Relaxed surfaces of IrPd2Te2Sb (Pnma)

Miller indices refer to the conventional cell with roughly a = 5.7 Å, b = 4.1 Å, c = 21.4 Å. A slab's termination, or an adsorbate's site, needn't be the most stable one. Unless it was free, the lattice is the bulk crystal's, which may come from another functional.

A (001) slab (4 Ir, 8 Pd, 4 Sb and 8 Te atoms), relaxed in r2SCAN with the first 12 atoms held:
24
Lattice="4.0819 0 0 0 5.6343 0 0 0 34.8631" pbc="T T F"
Te 1.02 3.812 5.969
Pd 3.061 5.32 7.034
Pd 3.061 2.539 7.387
Te 1.02 1.003 8.231
Te 3.061 4.018 9.739
Ir 1.02 5.536 10.702
Pd 1.02 2.741 11.255
Sb 3.061 1.107 11.925
Sb 1.02 4.527 13.254
Pd 3.061 2.894 13.925
Ir 3.061 0.098 14.478
Te 1.02 1.617 15.44
Te 3.061 4.615 16.905
Pd 1.02 3.013 17.797
Pd 1.02 0.211 18.35
Te 3.061 1.794 19.288
Te 1.02 4.439 20.681
Ir 3.061 2.989 21.709
Pd 3.061 0.164 22.131
Sb 1.02 1.769 22.912
Sb 3.061 4.139 24.238
Pd 1.02 0.045 25.091
Ir 1.02 2.848 25.269
Te 3.061 1.503 26.418

A (001) slab with H added as an adsorbate (1 H, 8 Ir, 16 Pd, 8 Sb and 16 Te atoms), relaxed in r2SCAN with the first 24 atoms held:
49
Lattice="4.0819 5.6343 0 -4.0819 5.6343 0 0 0 34.8631" pbc="T T F"
Te 1.02 3.812 5.969
Te 1.02 9.447 5.969
Pd -1.02 5.32 7.034
Pd 3.061 5.32 7.034
Pd -1.02 2.539 7.387
Pd -1.02 8.173 7.387
Te -3.061 6.637 8.231
Te 1.02 6.637 8.231
Te -1.02 4.018 9.739
Te -1.02 9.652 9.739
Ir -3.061 5.536 10.702
Ir 1.02 5.536 10.702
Pd 1.02 2.741 11.255
Pd 1.02 8.375 11.255
Sb -1.02 6.742 11.925
Sb 3.061 6.742 11.925
Sb -3.061 4.527 13.254
Sb 1.02 4.527 13.254
Pd -1.02 2.894 13.925
Pd -1.02 8.528 13.925
Ir -1.02 5.733 14.478
Ir 3.061 5.733 14.478
Te 1.02 1.617 15.44
Te 1.02 7.251 15.44
Te -1.021 4.634 16.919
Te 3.06 4.634 16.919
Pd 1.02 3.031 17.778
Pd 1.02 8.657 17.791
Pd -3.062 5.862 18.366
Pd 1.02 5.855 18.389
Te -1.011 1.837 19.297
Te -1.032 7.471 19.297
Te -3.062 4.468 20.713
Te 1.019 4.522 20.754
Ir -1.013 3.022 21.712
Ir -1.03 8.656 21.712
Pd -1.023 5.833 22.168
Pd 3.062 5.833 22.168
Sb 1.019 1.794 22.946
Sb 1.019 7.444 22.95
Sb -1.014 4.15 24.264
Sb -1.029 9.784 24.264
Pd -3.063 5.715 25.102
Pd 1.019 5.736 25.117
Ir 1.019 2.867 25.311
Ir 1.02 8.534 25.435
Te -0.999 1.554 26.513
Te -1.044 7.188 26.513
H 1.02 9.586 26.66

A (001) slab with H added as an adsorbate (1 H, 8 Ir, 16 Pd, 8 Sb and 16 Te atoms), relaxed in r2SCAN with the first 24 atoms held:
49
Lattice="4.0819 5.6343 0 -4.0819 5.6343 0 0 0 34.8631" pbc="T T F"
Te -1.02 7.013 5.9
Te 3.061 7.013 5.9
Ir 1.02 2.738 7.046
Ir 1.02 8.372 7.046
Pd -3.061 5.578 7.245
Pd 1.02 5.578 7.245
Sb -1.02 4.022 8.058
Sb -1.02 9.656 8.058
Sb 1.02 1.71 9.425
Sb 1.02 7.344 9.425
Pd -1.02 5.711 10.095
Pd 3.061 5.711 10.095
Ir -1.02 2.916 10.648
Ir -1.02 8.55 10.648
Te -3.061 4.434 11.611
Te 1.02 4.434 11.611
Te -1.02 1.81 13.094
Te -1.02 7.445 13.094
Pd -3.061 5.827 13.95
Pd 1.02 5.827 13.95
Pd 1.02 3.01 14.584
Pd 1.02 8.644 14.584
Te -1.02 4.627 15.44
Te 3.061 4.627 15.44
Te 1.019 1.597 16.911
Te 1.022 7.231 16.911
Ir -1.02 5.726 17.897
Ir 3.061 5.725 17.904
Pd -1.02 2.885 18.425
Pd -1.02 8.527 18.418
Sb -3.059 4.51 19.119
Sb 1.018 4.51 19.119
Sb 3.061 6.742 20.44
Sb -1.02 6.754 20.423
Pd 1.02 2.74 21.143
Pd 1.021 8.374 21.143
Ir -3.04 5.533 21.679
Ir 0.999 5.533 21.679
Te -1.02 4.027 22.642
Te -1.02 9.691 22.613
Te -3.005 6.73 24.083
Te 0.964 6.73 24.083
Pd -1.02 8.348 24.991
Pd -1.02 2.615 25.088
Pd -1.02 5.411 25.337
Pd 3.061 5.489 25.425
H 3.061 6.991 26.258
Te 1.037 3.986 26.462
Te 1.004 9.621 26.462

A (001) slab with S added as an adsorbate (8 Ir, 16 Pd, 1 S, 8 Sb and 16 Te atoms), relaxed in r2SCAN with the first 24 atoms held:
49
Lattice="4.0819 5.6343 0 -4.0819 5.6343 0 0 0 34.8631" pbc="T T F"
Te 1.02 3.812 5.969
Te 1.02 9.447 5.969
Pd -1.02 5.32 7.034
Pd 3.061 5.32 7.034
Pd -1.02 2.539 7.387
Pd -1.02 8.173 7.387
Te -3.061 6.637 8.231
Te 1.02 6.637 8.231
Te -1.02 4.018 9.739
Te -1.02 9.652 9.739
Ir -3.061 5.536 10.702
Ir 1.02 5.536 10.702
Pd 1.02 2.741 11.255
Pd 1.02 8.375 11.255
Sb -1.02 6.742 11.925
Sb 3.061 6.742 11.925
Sb -3.061 4.527 13.254
Sb 1.02 4.527 13.254
Pd -1.02 2.894 13.925
Pd -1.02 8.528 13.925
Ir -1.02 5.733 14.478
Ir 3.061 5.733 14.478
Te 1.02 1.617 15.44
Te 1.02 7.251 15.44
Te -1.024 4.629 16.919
Te 3.065 4.629 16.919
Pd 1.021 3.035 17.784
Pd 1.02 8.652 17.786
Pd -3.061 5.85 18.371
Pd 1.021 5.857 18.385
Te -1.008 1.829 19.295
Te -1.032 7.463 19.295
Te -3.061 4.461 20.728
Te 1.021 4.483 20.736
Ir -1.01 2.996 21.733
Ir -1.03 8.63 21.733
Pd -0.966 5.816 22.167
Pd 3.007 5.816 22.167
Sb 1.021 1.749 22.953
Sb 1.021 7.453 23.01
Sb -0.966 4.129 24.231
Sb -1.074 9.763 24.23
Pd -3.06 5.704 25.081
Pd 1.021 5.737 25.155
Ir 1.021 2.843 25.338
Ir 1.021 8.558 25.508
Te -1.004 1.533 26.532
Te -1.036 7.168 26.533
S -3.062 4.488 27.158

A (001) slab with S added as an adsorbate (8 Ir, 16 Pd, 1 S, 8 Sb and 16 Te atoms), relaxed in r2SCAN with the first 24 atoms held:
49
Lattice="4.0819 5.6343 0 -4.0819 5.6343 0 0 0 34.8631" pbc="T T F"
Te 1.02 3.812 5.969
Te 1.02 9.447 5.969
Pd -1.02 5.32 7.034
Pd 3.061 5.32 7.034
Pd -1.02 2.539 7.387
Pd -1.02 8.173 7.387
Te -3.061 6.637 8.231
Te 1.02 6.637 8.231
Te -1.02 4.018 9.739
Te -1.02 9.652 9.739
Ir -3.061 5.536 10.702
Ir 1.02 5.536 10.702
Pd 1.02 2.741 11.255
Pd 1.02 8.375 11.255
Sb -1.02 6.742 11.925
Sb 3.061 6.742 11.925
Sb -3.061 4.527 13.254
Sb 1.02 4.527 13.254
Pd -1.02 2.894 13.925
Pd -1.02 8.528 13.925
Ir -1.02 5.733 14.478
Ir 3.061 5.733 14.478
Te 1.02 1.617 15.44
Te 1.02 7.251 15.44
Te -1.02 4.626 16.914
Te 3.062 4.644 16.922
Pd 1.027 3.028 17.787
Pd 1.019 8.665 17.786
Pd -3.055 5.868 18.372
Pd 1.022 5.859 18.368
Te -1.026 1.826 19.314
Te -1.009 7.473 19.28
Te -3.048 4.507 20.722
Te 1.025 4.486 20.726
Ir -1.028 3.028 21.713
Ir -0.992 8.645 21.687
Pd 3.117 5.838 22.132
Pd -1.026 5.837 22.215
Sb 1.04 7.42 22.933
Sb 1.023 1.839 22.974
Sb -0.956 9.743 24.211
Sb -1.02 4.165 24.298
Pd 1.14 5.689 24.999
Pd -3.092 5.714 25.148
Ir 1.044 8.462 25.323
Ir 1.023 2.891 25.39
Te -1.046 1.46 26.468
Te -0.965 7.353 26.707
S 1.777 3.567 27.535

A (001) slab with S added as an adsorbate (8 Ir, 16 Pd, 1 S, 8 Sb and 16 Te atoms), relaxed in r2SCAN with the first 24 atoms held:
49
Lattice="4.0819 5.6343 0 -4.0819 5.6343 0 0 0 34.8631" pbc="T T F"
Te 1.02 3.812 5.969
Te 1.02 9.447 5.969
Pd -1.02 5.32 7.034
Pd 3.061 5.32 7.034
Pd -1.02 2.539 7.387
Pd -1.02 8.173 7.387
Te -3.061 6.637 8.231
Te 1.02 6.637 8.231
Te -1.02 4.018 9.739
Te -1.02 9.652 9.739
Ir -3.061 5.536 10.702
Ir 1.02 5.536 10.702
Pd 1.02 2.741 11.255
Pd 1.02 8.375 11.255
Sb -1.02 6.742 11.925
Sb 3.061 6.742 11.925
Sb -3.061 4.527 13.254
Sb 1.02 4.527 13.254
Pd -1.02 2.894 13.925
Pd -1.02 8.528 13.925
Ir -1.02 5.733 14.478
Ir 3.061 5.733 14.478
Te 1.02 1.617 15.44
Te 1.02 7.251 15.44
Te -1.021 4.639 16.923
Te 3.062 4.639 16.923
Pd 1.02 3.033 17.788
Pd 1.02 8.668 17.78
Pd -3.061 5.868 18.375
Pd 1.02 5.868 18.371
Te -1.033 1.842 19.298
Te -1.008 7.477 19.298
Te -3.061 4.534 20.743
Te 1.02 4.492 20.735
Ir -1.049 3.028 21.693
Ir -0.992 8.663 21.693
Pd -1.045 5.847 22.188
Pd 3.086 5.847 22.188
Sb 1.02 1.849 22.946
Sb 1.02 7.426 22.965
Sb -1.058 4.155 24.277
Sb -0.983 9.789 24.277
Pd 1.02 5.706 25.079
Pd -3.061 5.709 25.181
Ir 1.02 2.882 25.348
Ir 1.02 8.471 25.344
Te -1.017 1.56 26.585
Te -1.024 7.194 26.585
S 1.02 3.134 27.684
